Relaxed structures: I4/m Ti5Te4(100) on Pnnm Pd2B(101)

3 cells of Ti5Te4(100) on 4 of Pd2B(101), with [010] along [010]; the film is strained by +1.1% and +0.8% in the plane and −0.9% along its normal. The learned potential PET-MAD placed the film on the substrate, for up to three pairs of terminations. DFT then relaxed up to 6 Å on each side of the interface, with the rest of the substrate held and the rest of the film rigid, and the same atoms of each slab alone.

The interface (40 B, 80 Pd, 36 Te and 45 Ti atoms), relaxed in r2SCAN+rVV10:
201
Lattice="10.2652 0 0 0 11.3039 0 0 0 43.2" pbc="T T F"
Pd 1.817 0.338 7.462
Pd 6.949 0.338 7.462
Pd 0.751 3.163 7.461
Pd 5.884 3.163 7.461
Pd 1.817 5.99 7.462
Pd 6.949 5.99 7.462
Pd 0.751 8.815 7.461
Pd 5.884 8.815 7.461
B 5.129 1.282 7.826
B 10.261 1.282 7.826
B 2.567 4.111 7.827
B 7.7 4.111 7.827
B 5.129 6.934 7.826
B 10.261 6.934 7.826
B 2.567 9.763 7.827
B 7.7 9.763 7.827
Pd 3.392 2.33 8.506
Pd 8.524 2.33 8.506
Pd 4.311 5.154 8.507
Pd 9.443 5.154 8.507
Pd 3.392 7.982 8.506
Pd 8.524 7.982 8.506
Pd 4.311 10.806 8.507
Pd 9.443 10.806 8.507
Pd 0.751 1.424 9.862
Pd 5.884 1.424 9.862
Pd 1.819 4.251 9.863
Pd 6.951 4.251 9.863
Pd 0.751 7.076 9.862
Pd 5.884 7.076 9.862
Pd 1.819 9.902 9.863
Pd 6.951 9.902 9.863
B 2.558 2.389 10.462
B 7.691 2.389 10.462
B 0.007 5.212 10.461
B 5.139 5.212 10.461
B 2.558 8.041 10.462
B 7.691 8.041 10.462
B 0.007 10.864 10.461
B 5.139 10.864 10.461
Pd 3.364 0.571 11.134
Pd 8.497 0.571 11.134
Pd 4.34 3.394 11.134
Pd 9.472 3.394 11.134
Pd 3.364 6.223 11.134
Pd 8.497 6.223 11.134
Pd 4.34 9.046 11.134
Pd 9.472 9.046 11.134
Pd 1.768 2.492 12.418
Pd 6.9 2.492 12.418
Pd 0.798 5.318 12.418
Pd 5.931 5.318 12.418
Pd 1.768 8.144 12.418
Pd 6.9 8.144 12.418
Pd 0.798 10.97 12.418
Pd 5.931 10.97 12.418
B 2.566 0.656 13.078
B 7.699 0.656 13.078
B 0 3.482 13.078
B 5.133 3.482 13.078
B 2.566 6.308 13.078
B 7.699 6.308 13.078
B 0 9.134 13.078
B 5.133 9.134 13.078
Pd 4.334 1.645 13.738
Pd 9.467 1.645 13.738
Pd 3.365 4.471 13.738
Pd 8.497 4.471 13.738
Pd 4.334 7.297 13.738
Pd 9.467 7.297 13.738
Pd 3.365 10.123 13.738
Pd 8.497 10.123 13.738
Pd 1.772 0.705 15.019
Pd 6.91 0.711 15.023
Pd 0.851 3.518 14.994
Pd 5.977 3.524 15.013
Pd 1.736 6.376 15.041
Pd 6.911 6.425 15.028
Pd 0.809 9.195 15.04
Pd 5.916 9.213 15.032
B 7.698 4.539 15.645
B 0.003 1.727 15.678
B 5.134 1.687 15.658
B 2.583 4.597 15.708
B 5.108 7.385 15.665
B 10.248 7.426 15.745
B 7.688 10.144 15.669
B 2.56 10.203 15.722
Pd 4.473 5.479 16.241
Pd 9.478 5.523 16.25
Pd 3.391 2.727 16.29
Pd 3.292 8.336 16.343
Pd 9.452 11.161 16.27
Pd 8.545 2.757 16.408
Pd 4.364 11.184 16.378
Pd 8.404 8.342 16.467
Pd 0.946 1.642 17.562
Pd 6.102 1.848 17.575
Pd 1.578 4.455 17.566
Pd 6.912 10.409 17.647
Pd 7.096 4.886 17.68
Pd 5.648 7.663 17.744
Pd 1.794 10.223 17.711
Pd 0.545 7.377 17.763
B 9.121 6.014 18.194
B 10.073 11.149 18.177
B 5.268 0.14 18.334
B 2.86 3.027 18.29
B 5.254 5.69 18.272
B 7.671 2.959 18.377
B 3.429 8.466 18.398
B 7.364 8.576 18.459
Pd 3.295 6.388 18.56
Pd 3.503 1.108 18.773
Pd 4.711 3.818 18.802
Pd 8.568 1.128 18.964
Pd 9.284 4.056 19.092
Pd 9.043 9.558 19.168
Pd 4.612 9.784 19.387
Pd 7.943 6.926 19.506
Te 1.11 5.66 20.07
Te 0.666 1.821 20.212
Te 1.099 9.399 20.166
Ti 2.828 3.519 20.676
Ti 2.985 7.641 20.837
Ti 2.79 0.043 20.931
Ti 9.901 7.501 21.512
Ti 9.871 11.153 21.668
Ti 10.037 3.869 21.779
Te 4.345 5.578 22.106
Te 4.374 1.877 22.235
Te 4.452 9.459 22.23
Ti 1.546 5.75 22.82
Ti 1.522 1.823 22.854
Ti 1.567 9.373 22.876
Te 8.871 1.847 23.349
Te 8.895 5.714 23.381
Te 8.891 9.331 23.382
Ti 3.413 3.773 24.05
Ti 3.431 7.503 24.068
Ti 3.441 11.3 24.117
Ti 0.237 3.749 24.627
Ti 0.278 7.541 24.702
Ti 0.246 11.257 24.654
Te 6.025 3.753 25.01
Te 6.027 7.512 25.011
Te 6.041 11.285 25.026
Te 2.094 1.878 25.64
Te 2.099 5.629 25.635
Te 2.116 9.398 25.662
Ti 7.86 1.871 25.95
Ti 7.86 5.639 25.95
Ti 7.86 9.407 25.95
Ti 4.729 1.86 26.578
Ti 4.729 5.628 26.578
Ti 4.729 9.396 26.578
Te 9.457 3.755 27.238
Te 9.457 7.523 27.238
Te 9.457 11.291 27.238
Ti 6.625 3.75 27.83
Ti 6.625 7.518 27.83
Ti 6.625 11.286 27.83
Te 3.794 3.744 28.422
Te 3.794 7.512 28.422
Te 3.794 11.28 28.422
Ti 8.525 1.874 29.08
Ti 8.525 5.642 29.08
Ti 8.525 9.41 29.08
Ti 5.388 1.863 29.708
Ti 5.388 5.631 29.708
Ti 5.388 9.399 29.708
Te 0.896 1.87 30.011
Te 0.896 5.638 30.011
Te 0.896 9.406 30.011
Te 7.224 3.753 30.647
Te 7.224 7.521 30.647
Te 7.224 11.289 30.647
Ti 2.78 3.753 30.991
Ti 2.78 7.521 30.991
Ti 2.78 11.289 30.991
Ti 9.824 3.755 31.596
Ti 9.824 7.523 31.596
Ti 9.824 11.291 31.596
Te 4.402 1.868 32.309
Te 4.402 5.636 32.309
Te 4.402 9.404 32.309
Ti 1.492 1.871 32.814
Ti 1.492 5.638 32.814
Ti 1.492 9.406 32.814
Te 8.919 1.87 33.511
Te 8.919 5.638 33.511
Te 8.919 9.406 33.511
Ti 3.167 3.756 33.963
Ti 3.167 7.524 33.963
Ti 3.167 11.292 33.963
Ti 0.427 3.754 34.565
Ti 0.427 7.522 34.565
Ti 0.427 11.29 34.565
Te 2.117 1.869 35.736
Te 2.117 5.637 35.736
Te 2.117 9.405 35.736

The strained slab of I4/m Ti5Te4(100) alone (36 Te and 45 Ti atoms), relaxed in r2SCAN+rVV10:
81
Lattice="10.2652 0 0 0 11.3039 0 0 0 30.24" pbc="T T F"
Te 0.884 1.821 7.248
Te 0.884 5.589 7.248
Te 0.882 9.358 7.249
Ti 2.568 3.704 8.397
Ti 2.565 7.474 8.399
Ti 2.567 11.241 8.398
Ti 10.128 3.705 9.04
Ti 10.133 7.473 9.041
Ti 10.129 11.243 9.041
Te 4.348 1.821 9.434
Te 4.348 5.59 9.433
Te 4.348 9.357 9.434
Ti 1.522 1.823 10.134
Ti 1.523 5.584 10.135
Ti 1.523 9.361 10.135
Te 8.885 1.822 10.647
Te 8.886 5.59 10.648
Te 8.887 9.358 10.648
Ti 3.515 3.707 11.35
Ti 3.515 7.474 11.35
Ti 3.515 11.242 11.35
Ti 0.253 3.705 11.941
Ti 0.256 7.473 11.94
Ti 0.254 11.243 11.94
Te 6.084 3.705 12.309
Te 6.084 7.473 12.309
Te 6.084 11.241 12.309
Te 2.158 1.822 12.899
Te 2.158 5.589 12.9
Te 2.158 9.357 12.899
Ti 7.911 1.828 13.24
Ti 7.911 5.596 13.24
Ti 7.911 9.364 13.24
Ti 4.779 1.816 13.869
Ti 4.779 5.584 13.869
Ti 4.779 9.352 13.869
Te 9.507 3.711 14.529
Te 9.507 7.479 14.529
Te 9.507 11.247 14.529
Ti 6.675 3.706 15.12
Ti 6.675 7.474 15.12
Ti 6.675 11.242 15.12
Te 3.844 3.701 15.712
Te 3.844 7.469 15.712
Te 3.844 11.237 15.712
Ti 8.576 1.831 16.37
Ti 8.576 5.599 16.37
Ti 8.576 9.367 16.37
Ti 5.439 1.819 16.998
Ti 5.439 5.587 16.998
Ti 5.439 9.355 16.998
Te 0.947 1.827 17.301
Te 0.947 5.595 17.301
Te 0.947 9.363 17.301
Te 7.274 3.709 17.937
Te 7.274 7.477 17.937
Te 7.274 11.245 17.937
Ti 2.831 3.709 18.282
Ti 2.831 7.477 18.282
Ti 2.831 11.245 18.282
Ti 9.874 3.711 18.887
Ti 9.874 7.479 18.887
Ti 9.874 11.247 18.887
Te 4.453 1.824 19.6
Te 4.453 5.592 19.6
Te 4.453 9.36 19.6
Ti 1.543 1.827 20.104
Ti 1.543 5.595 20.104
Ti 1.543 9.363 20.104
Te 8.969 1.826 20.801
Te 8.969 5.594 20.801
Te 8.969 9.362 20.801
Ti 3.218 3.712 21.253
Ti 3.218 7.48 21.253
Ti 3.218 11.248 21.253
Ti 0.478 3.711 21.855
Ti 0.478 7.479 21.855
Ti 0.478 11.247 21.855
Te 2.168 1.825 23.027
Te 2.168 5.593 23.027
Te 2.168 9.361 23.027
